Relaxed structures: Pbam PbZrO3(001) on I4mm Pb2ZrTiO6(110) [perovskite (100)]

1 cell of PbZrO3(001) on 2 of Pb2ZrTiO6(110), with [100] along [1-11]; the film is strained by −0.5% and −3.5% in the plane and +1.7% along its normal. The learned potential PET-MAD placed the film on the substrate, for up to three pairs of terminations. DFT then relaxed up to 6 Å on each side of the interface, with the rest of the substrate held and the rest of the film rigid, and the same atoms of each slab alone.

The interface (132 O, 44 Pb, 10 Ti and 34 Zr atoms), relaxed in r2SCAN+rVV10:
220
Lattice="5.7721 0 0 -0.3536 11.5387 0 0 0 57.6" pbc="T T F"
Pb 1.294 1.429 7.03
O 4.803 1.557 7.003
Pb 1.118 7.198 7.03
O 4.627 7.326 7.003
O 1.717 3.702 7.133
Pb 4.093 3.868 7.105
O 1.54 9.471 7.133
Pb 3.916 9.637 7.105
O -0.027 5.159 8.897
O 2.817 5.53 8.919
O -0.204 10.928 8.897
O 2.641 11.3 8.919
Zr 4.496 1.132 8.997
Ti 1.471 4.09 8.956
Zr 4.319 6.901 8.997
Ti 1.294 9.86 8.956
O 0.627 2.264 9.098
O 3.432 2.859 9.055
O 0.45 8.033 9.098
O 3.255 8.628 9.055
O 1.743 3.917 10.965
O 1.566 9.687 10.965
O 4.72 1.108 11.087
Pb 1.432 1.331 11.114
Pb 4.185 4.1 11.059
O 4.543 6.878 11.087
Pb 1.256 7.1 11.114
Pb 4.008 9.869 11.059
Ti 4.495 1.239 13.044
O 0.276 2.449 13.044
O 3.178 2.515 13.044
Zr 1.508 4.136 13.044
O 3.156 5.418 13.044
O 0.105 5.496 13.044
Ti 4.318 7.008 13.044
O 0.1 8.218 13.044
O 3.002 8.285 13.044
Zr 1.331 9.905 13.044
O 2.979 11.188 13.044
O -0.072 11.265 13.044
O 4.691 1.049 14.994
O 4.514 6.818 14.994
Pb 1.448 1.395 15.053
O 1.716 3.934 15.112
Pb 4.246 4.279 15.053
Pb 1.271 7.164 15.053
O 1.539 9.703 15.112
Pb 4.069 10.049 15.053
Zr 4.482 1.251 17.062
O 0.358 2.534 17.062
O 3.08 2.611 17.062
Ti 1.52 4.124 17.062
O 3.074 5.334 17.062
O 0.204 5.4 17.062
Zr 4.305 7.021 17.062
O 0.182 8.303 17.062
O 2.903 8.38 17.062
Ti 1.343 9.893 17.062
O 2.897 11.103 17.062
O 0.027 11.169 17.062
O 1.716 3.934 19.013
O 1.539 9.703 19.013
O 4.691 1.049 19.13
Pb 1.448 1.395 19.072
Pb 4.246 4.279 19.072
O 4.514 6.818 19.13
Pb 1.271 7.164 19.072
Pb 4.069 10.049 19.072
Ti 4.488 1.248 21.065
O 0.288 2.436 21.074
O 3.192 2.517 21.055
Zr 1.501 4.146 21.073
O 3.152 5.422 21.065
O 0.091 5.479 21.077
Ti 4.314 7.019 21.067
O 0.112 8.205 21.073
O 3.018 8.289 21.059
Zr 1.323 9.914 21.073
O -0.085 11.249 21.075
O 2.975 11.19 21.064
O 4.68 1.037 23.027
O 4.505 6.81 23.029
Pb 1.418 1.457 23.106
O 1.76 3.886 23.137
Pb 4.219 4.337 23.082
Pb 1.246 7.232 23.119
O 1.578 9.663 23.14
Pb 4.037 10.101 23.081
O 0.268 2.634 24.878
O 2.965 5.4 24.886
O 0.093 8.409 24.888
O 2.791 11.171 24.886
Zr 4.523 1.266 25.082
Ti 1.557 4.149 25.092
Zr 4.349 7.035 25.087
Ti 1.382 9.923 25.101
O 0.145 5.453 25.346
O 3.033 2.624 25.396
O 2.854 8.394 25.381
O -0.029 11.233 25.364
O 1.563 4.054 27.072
O 1.409 9.853 27.081
O 4.514 1.134 27.206
O 4.328 6.894 27.206
Zr 3.005 2.64 27.537
Zr 0.048 5.437 27.515
Zr 2.808 8.39 27.527
Zr -0.141 11.227 27.52
O 4.479 3.968 27.835
O 4.353 9.695 27.803
O 1.433 6.921 27.892
O 1.663 1.113 27.976
Pb -0.021 8.438 29.506
O 2.68 3.015 29.649
O 0.348 5.14 29.63
O 2.541 8.706 29.633
O 0.167 10.847 29.637
Pb 2.525 11.281 29.611
Pb 0.266 2.709 29.694
Pb 2.798 5.49 29.66
O 1.823 0.957 31.373
O 4.54 7.149 31.369
O 4.651 1.355 31.561
O 1.73 6.626 31.603
Zr 2.992 2.599 31.725
Zr 0.004 5.547 31.707
Zr 2.802 8.376 31.698
Zr -0.174 11.281 31.72
O 4.08 4.328 31.836
O 1.174 3.761 31.926
O 4.193 9.875 31.975
O 1.302 9.736 32.055
O 0.457 0.082 33.786
O 2.66 2.258 33.786
Pb 0.254 2.644 33.784
Pb 3.057 5.466 33.785
O 5.497 5.858 33.787
O 3.039 8.019 33.787
Pb 5.483 8.413 33.786
Pb 2.512 11.235 33.785
O 1.276 3.899 35.639
O 4.145 4.212 35.559
O 4.392 9.664 35.557
O 1.488 9.979 35.638
Zr 2.986 2.6 35.875
Zr 0.004 5.486 35.873
Zr 2.761 8.393 35.875
Zr -0.221 11.276 35.876
O 4.439 1.163 36.018
O 1.384 6.939 36.098
O 1.554 1.173 36.321
O 4.27 6.939 36.266
Pb 3.079 5.543 37.95
Pb 0.301 2.596 37.951
O 2.882 2.979 37.953
O 5.601 5.128 37.952
Pb 5.457 8.33 37.952
O 2.938 8.755 37.953
O -0.121 10.895 37.952
Pb 2.466 11.288 37.954
O 1.553 1.174 39.587
O 4.266 6.936 39.64
O 1.38 6.942 39.814
O 4.437 1.161 39.884
Zr 2.987 2.601 40.029
Zr 0.004 5.485 40.029
Zr 2.762 8.393 40.029
Zr -0.222 11.276 40.028
O 1.282 3.904 40.266
O 1.488 9.979 40.266
O 4.152 4.205 40.353
O 4.39 9.665 40.353
O 0.457 0.082 42.118
O 2.66 2.258 42.118
Pb 0.254 2.644 42.117
Pb 3.057 5.466 42.118
O 5.497 5.858 42.12
O 3.039 8.019 42.119
Pb 5.483 8.413 42.119
Pb 2.512 11.235 42.117
O 4.145 4.212 43.892
O 4.392 9.664 43.889
O 1.276 3.899 43.972
O 1.488 9.979 43.97
Zr 2.986 2.6 44.208
Zr 0.004 5.486 44.206
Zr 2.761 8.393 44.207
Zr -0.221 11.276 44.209
O 4.439 1.163 44.35
O 1.384 6.939 44.43
O 4.27 6.939 44.598
O 1.554 1.173 44.653
Pb 0.276 2.584 46.266
O 2.933 2.988 46.283
O -0.146 5.1 46.282
Pb 3.059 5.556 46.258
Pb 5.467 8.327 46.265
O 2.924 8.781 46.283
O -0.17 10.886 46.283
Pb 2.486 11.302 46.277
O 1.549 1.174 47.778
O 4.263 6.932 47.781
O 1.385 6.938 48.211
O 4.431 1.153 48.311
Zr 2.96 2.609 48.361
Zr -0.034 5.489 48.36
Zr 2.799 8.389 48.362
Zr -0.201 11.268 48.362
O 1.095 3.769 48.66
O 3.957 4.351 48.732
O 4.598 9.507 48.725
O 1.683 10.118 48.652
O 0.518 0.237 50.36
O 2.599 2.098 50.36
O 5.375 6.066 50.356
O 3.152 7.824 50.36
Pb 0.405 2.513 50.544
Pb 2.362 11.366 50.541
Pb 3.202 5.558 50.585
Pb 5.327 8.322 50.601

The strained slab of Pbam PbZrO3(001) alone (72 O, 24 Pb and 24 Zr atoms), relaxed in r2SCAN+rVV10:
120
Lattice="5.7721 0 0 -0.3536 11.5387 0 0 0 38.4" pbc="T T F"
O 4.314 4.158 7.42
O 4.222 9.721 7.418
O 1.383 6.939 7.805
Zr 3.036 2.742 8.008
O 1.381 3.945 7.958
Zr 0.004 5.447 8.023
Zr 2.76 8.434 8.023
O 1.382 9.933 7.96
Zr -0.274 11.137 8.008
O 4.445 1.17 8.083
O 1.558 1.17 8.196
O 4.268 6.94 8.38
Pb 0.21 2.506 9.733
Pb 2.552 11.375 9.736
O 3.147 2.955 9.97
O 5.611 5.164 9.994
Pb 3.039 5.611 10.015
Pb 5.495 8.271 10.02
O 2.926 8.715 9.994
O 5.387 10.925 9.971
O 1.556 1.172 11.512
O 4.266 6.937 11.659
O 1.381 6.941 11.834
O 4.441 1.167 12.049
Zr 2.971 2.577 12.066
Zr 0.004 5.458 12.094
Zr 2.759 8.422 12.095
Zr -0.209 11.304 12.068
O 1.3 3.913 12.323
O 1.467 9.97 12.321
O 4.129 4.219 12.387
O 4.412 9.656 12.384
O 0.457 0.084 14.148
O 2.66 2.259 14.147
Pb 0.254 2.646 14.146
Pb 3.056 5.467 14.147
O 5.496 5.86 14.149
O 3.038 8.02 14.148
Pb 5.482 8.415 14.148
Pb 2.511 11.236 14.146
O 4.144 4.213 15.921
O 4.392 9.665 15.918
O 1.276 3.9 16.001
O 1.488 9.98 15.999
Zr 2.986 2.601 16.237
Zr 0.004 5.487 16.235
Zr 2.761 8.395 16.236
Zr -0.221 11.277 16.238
O 4.438 1.164 16.379
O 1.383 6.94 16.459
O 4.269 6.941 16.627
O 1.553 1.175 16.682
Pb 0.301 2.597 18.312
O 2.881 2.981 18.314
O 5.6 5.129 18.314
Pb 3.078 5.544 18.311
Pb 5.457 8.331 18.313
O 2.938 8.757 18.314
O -0.122 10.896 18.314
Pb 2.466 11.29 18.315
O 1.552 1.175 19.948
O 4.265 6.937 20.001
O 4.436 1.162 20.246
O 1.379 6.944 20.175
Zr 2.986 2.602 20.39
Zr 0.003 5.487 20.39
Zr 2.761 8.394 20.391
Zr -0.222 11.277 20.389
O 1.281 3.905 20.627
O 1.487 9.98 20.627
O 4.151 4.207 20.714
O 4.39 9.667 20.714
O 0.457 0.084 22.48
O 2.66 2.259 22.48
Pb 0.254 2.646 22.478
Pb 3.056 5.467 22.479
O 5.496 5.86 22.481
O 3.038 8.02 22.481
Pb 5.482 8.415 22.48
Pb 2.511 11.236 22.478
O 1.276 3.9 24.333
O 4.144 4.213 24.253
O 4.392 9.665 24.25
O 1.488 9.98 24.332
Zr 2.986 2.601 24.569
Zr 0.004 5.487 24.567
Zr 2.761 8.395 24.569
Zr -0.221 11.277 24.57
O 4.438 1.164 24.711
O 1.383 6.94 24.791
O 1.553 1.175 25.015
O 4.269 6.941 24.959
Pb 0.275 2.585 26.628
O 2.932 2.989 26.645
O -0.146 5.101 26.644
Pb 3.059 5.558 26.619
Pb 5.467 8.328 26.627
O 2.923 8.782 26.644
O -0.17 10.887 26.645
Pb 2.485 11.304 26.638
O 1.548 1.175 28.139
O 4.262 6.933 28.142
O 1.384 6.939 28.573
O 4.43 1.155 28.672
Zr 2.96 2.61 28.723
Zr -0.035 5.49 28.721
Zr 2.798 8.391 28.724
Zr -0.202 11.269 28.724
O 1.094 3.771 29.021
O 1.682 10.12 29.013
O 3.956 4.352 29.093
O 4.597 9.508 29.087
O 0.517 0.238 30.721
O 2.599 2.1 30.722
O 5.375 6.067 30.718
O 3.151 7.826 30.721
Pb 0.405 2.514 30.905
Pb 3.201 5.56 30.947
Pb 2.362 11.367 30.902
Pb 5.326 8.324 30.962

The interface (132 O, 44 Pb, 10 Ti and 34 Zr atoms), relaxed in r2SCAN+rVV10:
220
Lattice="5.7721 0 0 -0.3536 11.5387 0 0 0 57.6" pbc="T T F"
Pb 1.294 1.429 6.945
O 4.803 1.557 6.918
Pb 1.118 7.198 6.945
O 4.627 7.326 6.918
O 1.717 3.702 7.048
Pb 4.093 3.868 7.02
O 1.54 9.471 7.048
Pb 3.916 9.637 7.02
O -0.027 5.159 8.812
O 2.817 5.53 8.835
O -0.204 10.928 8.812
O 2.641 11.3 8.835
Zr 4.496 1.132 8.912
Ti 1.471 4.09 8.871
Zr 4.319 6.901 8.912
Ti 1.294 9.86 8.871
O 0.627 2.264 9.014
O 3.432 2.859 8.97
O 0.45 8.033 9.014
O 3.255 8.628 8.97
O 1.743 3.917 10.88
O 1.566 9.687 10.88
O 4.72 1.108 11.002
Pb 1.432 1.331 11.029
Pb 4.185 4.1 10.974
O 4.543 6.878 11.002
Pb 1.256 7.1 11.029
Pb 4.008 9.869 10.974
Ti 4.495 1.239 12.959
O 0.276 2.449 12.959
O 3.178 2.515 12.959
Zr 1.508 4.136 12.959
O 3.156 5.418 12.959
O 0.105 5.496 12.959
Ti 4.318 7.008 12.959
O 0.1 8.218 12.959
O 3.002 8.285 12.959
Zr 1.331 9.905 12.959
O 2.979 11.188 12.959
O -0.072 11.265 12.959
O 4.691 1.049 14.909
O 4.514 6.818 14.909
Pb 1.448 1.395 14.968
O 1.716 3.934 15.027
Pb 4.246 4.279 14.968
Pb 1.271 7.164 14.968
O 1.539 9.703 15.027
Pb 4.069 10.049 14.968
Zr 4.482 1.251 16.977
O 0.358 2.534 16.977
O 3.08 2.611 16.977
Ti 1.52 4.124 16.977
O 3.074 5.334 16.977
O 0.204 5.4 16.977
Zr 4.305 7.021 16.977
O 0.182 8.303 16.977
O 2.903 8.38 16.977
Ti 1.343 9.893 16.977
O 2.897 11.103 16.977
O 0.027 11.169 16.977
O 1.716 3.934 18.928
O 1.539 9.703 18.928
O 4.691 1.049 19.046
Pb 1.448 1.395 18.987
Pb 4.246 4.279 18.987
O 4.514 6.818 19.046
Pb 1.271 7.164 18.987
Pb 4.069 10.049 18.987
Ti 4.486 1.25 20.98
O 0.285 2.435 20.992
O 3.191 2.519 20.967
Zr 1.501 4.144 20.989
O 3.15 5.423 20.979
O 0.091 5.478 20.989
Ti 4.317 7.016 20.984
O 0.115 8.203 20.992
O 3.019 8.287 20.981
Zr 1.324 9.915 20.985
O -0.09 11.244 20.993
O 2.973 11.19 20.973
O 4.666 1.035 22.941
O 4.508 6.8 22.946
Pb 1.412 1.467 23.037
Pb 4.22 4.332 22.996
Pb 1.262 7.229 23.029
Pb 4.05 10.101 22.99
O 1.756 3.891 23.054
O 1.576 9.666 23.054
O 0.246 2.643 24.79
O 2.974 5.389 24.81
O 0.09 8.413 24.793
O 2.801 11.153 24.806
Zr 4.512 1.275 24.993
Ti 1.563 4.159 25.016
Zr 4.375 7.028 25.004
Ti 1.383 9.931 24.996
O -0.01 11.25 25.25
O 3.006 2.606 25.305
O 0.156 5.466 25.275
O 2.837 8.358 25.278
O 1.552 4.048 26.986
O 1.393 9.843 27.013
O 4.475 1.116 27.119
O 4.352 6.901 27.13
Zr 2.782 8.371 27.399
Zr -0.131 11.229 27.411
Zr 2.987 2.622 27.462
Zr 0.03 5.41 27.457
O 4.325 9.702 27.544
O 4.445 3.975 27.698
O 1.587 1.146 27.917
O 1.465 6.892 27.877
Pb 5.483 8.491 29.436
Pb 0.295 2.55 29.537
O 0.379 5.074 29.547
Pb 2.719 5.531 29.516
O 3.034 8.606 29.544
O 5.421 10.98 29.545
O 2.655 2.997 29.553
Pb 2.874 11.151 29.584
O 4.229 0.934 31.382
O 1.356 1.336 31.365
O 1.696 6.699 31.38
O 4.559 7.113 31.41
Zr 3.01 2.588 31.622
Zr 0.017 5.499 31.619
Zr 2.811 8.332 31.642
O 1.376 9.835 31.628
Zr -0.126 11.251 31.643
O 4.426 4.013 31.81
O 1.52 4.029 32.02
O 4.223 9.802 32.075
O 0.132 0.069 33.707
O 2.852 2.217 33.707
Pb 0.329 2.632 33.704
Pb 2.708 5.42 33.706
O 0.189 5.845 33.707
O 2.901 7.985 33.707
Pb 5.489 8.378 33.708
Pb 2.97 11.224 33.706
O 4.222 9.803 35.341
O 1.516 4.026 35.395
O 4.402 4.032 35.568
O 1.333 9.789 35.639
Zr 3.027 2.575 35.783
Zr 0.012 5.482 35.784
Zr 2.801 8.365 35.782
Zr -0.117 11.23 35.783
O 4.304 0.994 36.02
O 4.511 7.069 36.02
O 1.402 1.295 36.107
O 1.641 6.755 36.107
Pb 0.307 2.556 37.872
O 2.747 2.948 37.874
O 0.289 5.108 37.874
Pb 2.733 5.503 37.873
Pb -0.238 8.324 37.871
O 3.126 8.711 37.873
O 5.329 10.886 37.873
Pb 2.923 11.273 37.871
O 1.395 1.302 39.646
O 1.643 6.754 39.643
O 4.299 0.988 39.726
O 4.511 7.069 39.725
Zr 3.027 2.576 39.96
Zr 0.012 5.483 39.962
Zr 2.802 8.365 39.963
Zr -0.117 11.228 39.962
O 1.336 9.792 40.104
O 4.406 4.028 40.185
O 1.52 4.029 40.352
O 4.223 9.802 40.408
O 0.132 0.069 42.039
O 2.852 2.217 42.039
Pb 0.329 2.632 42.036
Pb 2.708 5.42 42.038
O 0.189 5.845 42.039
O 2.901 7.985 42.039
Pb 5.489 8.378 42.04
Pb 2.97 11.224 42.038
O 1.516 4.026 43.727
O 4.222 9.803 43.674
O 4.402 4.032 43.901
O 1.333 9.789 43.971
Zr 3.027 2.575 44.116
Zr 0.012 5.482 44.116
Zr 2.801 8.365 44.115
Zr -0.117 11.23 44.116
O 4.304 0.994 44.352
O 1.402 1.295 44.439
O 1.641 6.755 44.439
O 4.511 7.069 44.353
Pb 0.295 2.568 46.197
O 2.743 3.062 46.174
Pb 2.768 5.534 46.199
Pb -0.216 8.305 46.197
O 5.322 10.777 46.176
Pb 2.903 11.285 46.186
O 0.273 5.227 46.264
O 3.112 8.586 46.26
O 1.592 1.071 47.666
O 4.477 1.232 47.702
Zr 3.022 2.556 48.216
O 1.865 6.528 48.214
O 4.724 7.287 48.231
Zr -0.141 11.257 48.215
Zr 2.756 8.433 48.339
Zr -0.03 5.403 48.351
O 4.056 4.3 48.52
O 1.049 9.568 48.473
O 1.174 3.664 48.73
O 3.879 10.154 48.761
O 0.006 0.467 50.172
O 2.852 1.827 50.173
Pb 2.56 5.717 50.347
O 0.233 5.956 50.341
O 3.047 7.907 50.332
Pb 5.4 8.132 50.322
Pb 0.764 2.504 50.686
Pb 3.334 11.338 50.675

The strained slab of Pbam PbZrO3(001) alone (72 O, 24 Pb and 24 Zr atoms), relaxed in r2SCAN+rVV10:
120
Lattice="5.7721 0 0 -0.3536 11.5387 0 0 0 38.4" pbc="T T F"
O 4.214 9.806 7.308
O 4.391 4.038 7.429
O 1.502 4.018 7.916
O 1.327 9.79 7.895
Zr 3.034 2.648 7.986
Zr -0.008 5.414 7.988
O 1.512 6.873 8.049
Zr 2.861 8.489 7.993
Zr -0.189 11.109 7.992
O 1.523 1.174 8.051
O 4.445 1.116 8.21
O 4.361 6.954 8.212
Pb 0.223 2.479 9.713
Pb 2.808 5.585 9.72
O 3.062 2.906 9.944
O -0.037 5.152 9.945
Pb -0.13 8.224 9.935
Pb 2.805 11.381 9.933
O 3.094 8.748 9.951
O 5.347 10.85 9.95
O 1.457 1.259 11.606
O 1.574 6.795 11.601
O 4.322 1.003 11.813
O 4.477 7.058 11.812
Zr 3.028 2.593 12.047
Zr 0 5.469 12.049
Zr 2.798 8.355 12.049
Zr -0.126 11.243 12.047
O 1.329 9.793 12.181
O 1.514 4.03 12.418
O 4.401 4.03 12.383
O 4.217 9.803 12.473
O 0.127 0.07 14.105
O 2.846 2.218 14.104
Pb 0.324 2.633 14.102
Pb 2.702 5.421 14.104
O 0.183 5.846 14.105
O 2.896 7.986 14.104
Pb 5.483 8.379 14.106
Pb 2.965 11.225 14.103
O 4.216 9.804 15.739
O 1.511 4.027 15.792
O 4.397 4.033 15.966
O 1.328 9.79 16.036
Zr 3.021 2.576 16.181
Zr 0.007 5.483 16.182
Zr 2.795 8.366 16.18
Zr -0.122 11.23 16.181
O 4.298 0.995 16.418
O 4.505 7.07 16.418
O 1.397 1.296 16.505
O 1.635 6.756 16.505
Pb 0.301 2.556 18.27
O 2.741 2.949 18.272
O 0.284 5.109 18.271
Pb 2.728 5.504 18.271
Pb -0.244 8.325 18.269
O 3.121 8.712 18.271
O 5.324 10.887 18.27
Pb 2.917 11.274 18.269
O 1.39 1.302 20.044
O 1.637 6.755 20.041
O 4.293 0.989 20.124
O 4.505 7.07 20.123
Zr 3.021 2.577 20.358
Zr 0.006 5.484 20.359
Zr 2.796 8.366 20.361
Zr -0.122 11.229 20.36
O 1.33 9.793 20.502
O 4.401 4.029 20.582
O 1.514 4.03 20.75
O 4.217 9.803 20.805
O 0.127 0.07 22.437
O 2.846 2.218 22.437
Pb 0.324 2.633 22.434
Pb 2.702 5.421 22.436
O 0.183 5.846 22.437
O 2.896 7.986 22.437
Pb 5.483 8.379 22.438
Pb 2.965 11.225 22.436
O 1.511 4.027 24.125
O 4.216 9.804 24.071
O 4.397 4.033 24.298
O 1.328 9.79 24.369
Zr 3.021 2.576 24.513
Zr 0.007 5.483 24.514
Zr 2.795 8.366 24.512
Zr -0.122 11.23 24.514
O 4.298 0.995 24.75
O 1.397 1.296 24.837
O 1.635 6.756 24.837
O 4.505 7.07 24.75
Pb 0.29 2.569 26.594
O 2.737 3.063 26.572
Pb 2.763 5.535 26.597
Pb -0.222 8.306 26.595
O 5.317 10.778 26.574
Pb 2.898 11.286 26.584
O 0.267 5.228 26.662
O 3.106 8.587 26.658
O 1.587 1.072 28.064
O 4.471 1.232 28.099
Zr 3.017 2.557 28.613
O 1.859 6.529 28.612
O 4.719 7.288 28.629
Zr -0.147 11.258 28.613
Zr -0.036 5.404 28.749
Zr 2.75 8.434 28.736
O 4.051 4.301 28.918
O 1.043 9.569 28.87
O 1.168 3.665 29.128
O 3.873 10.155 29.159
O 0 0.468 30.57
O 2.846 1.828 30.571
Pb 2.555 5.718 30.745
O 0.228 5.957 30.738
O 3.041 7.908 30.73
Pb 5.395 8.133 30.719
Pb 0.758 2.505 31.084
Pb 3.329 11.338 31.073

The interface (132 O, 44 Pb, 10 Ti and 34 Zr atoms), relaxed in r2SCAN+rVV10:
220
Lattice="5.7721 0 0 -0.3536 11.5387 0 0 0 57.6" pbc="T T F"
Pb 1.294 1.429 7.086
O 4.803 1.557 7.059
Pb 1.118 7.198 7.086
O 4.627 7.326 7.059
O 1.717 3.702 7.188
Pb 4.093 3.868 7.16
O 1.54 9.471 7.188
Pb 3.916 9.637 7.16
Ti 1.471 4.09 9.011
O -0.027 5.159 8.952
O 2.817 5.53 8.975
Ti 1.294 9.86 9.011
O -0.204 10.928 8.952
O 2.641 11.3 8.975
Zr 4.496 1.132 9.052
O 3.432 2.859 9.11
Zr 4.319 6.901 9.052
O 3.255 8.628 9.11
O 0.627 2.264 9.154
O 0.45 8.033 9.154
O 1.743 3.917 11.02
O 1.566 9.687 11.02
O 4.72 1.108 11.142
Pb 4.185 4.1 11.114
O 4.543 6.878 11.142
Pb 4.008 9.869 11.114
Pb 1.432 1.331 11.169
Pb 1.256 7.1 11.169
Ti 4.495 1.239 13.099
O 0.276 2.449 13.099
O 3.178 2.515 13.099
Zr 1.508 4.136 13.099
O 3.156 5.418 13.099
O 0.105 5.496 13.099
Ti 4.318 7.008 13.099
O 0.1 8.218 13.099
O 3.002 8.285 13.099
Zr 1.331 9.905 13.099
O 2.979 11.188 13.099
O -0.072 11.265 13.099
O 4.691 1.049 15.05
O 4.514 6.818 15.05
Pb 1.448 1.395 15.109
Pb 4.246 4.279 15.109
Pb 1.271 7.164 15.109
Pb 4.069 10.049 15.109
O 1.716 3.934 15.167
O 1.539 9.703 15.167
Zr 4.482 1.251 17.118
O 0.358 2.534 17.118
O 3.08 2.611 17.118
Ti 1.52 4.124 17.118
O 3.074 5.334 17.118
O 0.204 5.4 17.118
Zr 4.305 7.021 17.118
O 0.182 8.303 17.118
O 2.903 8.38 17.118
Ti 1.343 9.893 17.118
O 2.897 11.103 17.118
O 0.027 11.169 17.118
Pb 1.448 1.395 19.127
O 1.716 3.934 19.068
Pb 4.246 4.279 19.127
Pb 1.271 7.164 19.127
O 1.539 9.703 19.068
Pb 4.069 10.049 19.127
O 4.691 1.049 19.186
O 4.514 6.818 19.186
Ti 4.494 1.261 21.131
O 0.312 2.41 21.08
O 3.205 2.547 21.102
Ti 4.314 7.042 21.122
O 0.14 8.178 21.079
O 3.036 8.329 21.103
Zr 1.322 9.909 21.139
Zr 1.541 4.124 21.156
O 0.058 5.42 21.198
O 3.118 5.469 21.169
O -0.112 11.231 21.161
O 2.941 11.23 21.174
O 4.708 1.155 23.09
Pb 1.426 1.398 23.118
Pb 4.423 4.364 23.099
O 4.541 6.905 23.065
Pb 1.283 7.176 23.144
Pb 4.056 10.081 23.131
O 1.593 3.791 23.211
O 1.499 9.618 23.195
O 0.145 5.381 24.977
O 2.995 5.4 24.984
O 2.843 11.132 24.97
Zr 4.323 6.998 25.141
O -0.017 11.165 25.102
Zr 4.475 1.266 25.168
Ti 1.564 4.175 25.174
O 0.211 8.302 25.216
O 2.954 8.42 25.243
Ti 1.323 9.924 25.153
O 0.29 2.556 25.344
O 3.005 2.615 25.35
Pb 4.06 9.928 27.016
Pb 1.654 1.407 27.073
O 1.472 4.315 27.107
Pb 1.346 7.05 27.104
O 1.584 9.951 27.119
O 4.413 0.802 27.191
Pb 4.653 4.146 27.231
O 4.597 6.686 27.176
O 0.298 2.495 28.821
O 3.164 2.761 28.983
O 0.375 8.059 29.067
O 3.196 8.706 29.124
Zr 4.332 7.005 29.25
Zr 1.345 9.862 29.204
Zr 4.554 1.208 29.256
Zr 1.605 4.082 29.253
O 5.591 5.247 29.427
O 2.72 5.774 29.364
O -0.264 11.098 29.428
O 2.634 11.422 29.658
Pb 4.075 9.876 31.222
O 4.569 1.58 31.318
O 1.392 3.721 31.298
Pb 1.28 7.031 31.288
O 4.538 7.301 31.305
O 1.404 9.477 31.315
Pb 1.778 1.13 31.368
Pb 4.641 4.135 31.372
O 2.773 11.306 32.948
O 0.068 5.529 33.001
O 2.954 5.535 33.175
O -0.115 11.292 33.245
Zr 4.56 1.194 33.39
Zr 1.578 4.078 33.39
Zr 4.336 6.986 33.39
Zr 1.352 9.868 33.389
O 2.855 2.497 33.626
O 3.062 8.572 33.627
O -0.046 2.798 33.714
O 0.192 8.258 33.713
O 4.234 0.85 35.479
Pb 1.828 1.237 35.477
Pb 4.63 4.059 35.479
O 1.298 4.451 35.481
O 4.613 6.611 35.48
Pb 1.284 7.006 35.48
Pb 4.085 9.827 35.478
O 1.678 10.214 35.479
O 0.194 8.257 37.25
O 2.85 2.491 37.333
O -0.053 2.805 37.252
O 3.062 8.572 37.331
Zr 4.56 1.193 37.569
Zr 1.578 4.079 37.566
Zr 4.335 6.986 37.568
Zr 1.353 9.868 37.57
O -0.113 11.295 37.711
O 2.958 5.531 37.791
O 0.071 5.532 37.959
O 2.774 11.305 38.014
Pb 1.875 1.189 39.644
O 4.456 1.572 39.646
O 1.403 3.72 39.645
Pb 4.653 4.136 39.643
Pb 1.259 6.923 39.645
O 4.512 7.348 39.646
O 1.452 9.488 39.646
Pb 4.04 9.881 39.647
O 0.068 5.529 41.333
O 2.773 11.306 41.28
O 2.954 5.535 41.507
O -0.115 11.292 41.578
Zr 4.56 1.194 41.722
Zr 1.578 4.078 41.722
Zr 4.336 6.986 41.723
Zr 1.352 9.868 41.721
O 2.855 2.497 41.959
O -0.046 2.798 42.046
O 0.192 8.258 42.046
O 3.062 8.572 41.959
O 4.234 0.85 43.811
Pb 1.828 1.237 43.81
Pb 4.63 4.059 43.811
O 1.298 4.451 43.813
O 4.613 6.611 43.812
Pb 1.284 7.006 43.812
Pb 4.085 9.827 43.81
O 1.678 10.214 43.812
O -0.053 2.805 45.585
O 0.194 8.257 45.582
O 2.85 2.491 45.665
O 3.062 8.572 45.664
Zr 4.548 1.171 45.901
Zr 1.579 4.054 45.879
Zr 4.333 7.013 45.878
Zr 1.362 9.893 45.9
O -0.111 11.299 45.904
O 2.962 5.528 46.123
O 0.073 5.532 46.317
O 2.776 11.303 46.448
O 4.717 1.534 47.99
O 1.429 3.769 47.976
Pb 4.615 4.216 47.972
Pb 1.29 6.856 47.979
O 4.49 7.29 47.977
O 1.192 9.525 47.989
Pb 1.805 1.105 48.215
Pb 4.108 9.967 48.219
O 0.071 5.53 49.593
O 2.778 11.301 49.739
Zr 1.59 4.028 49.947
Zr 4.32 7.036 49.949
O -0.111 11.297 49.927
Zr 4.621 1.332 49.955
O 2.957 2.529 50.035
O 2.954 8.534 50.033
Zr 1.288 9.735 49.953
O 2.956 5.532 50.157
O 0.106 2.759 50.528
O 0.036 8.3 50.526
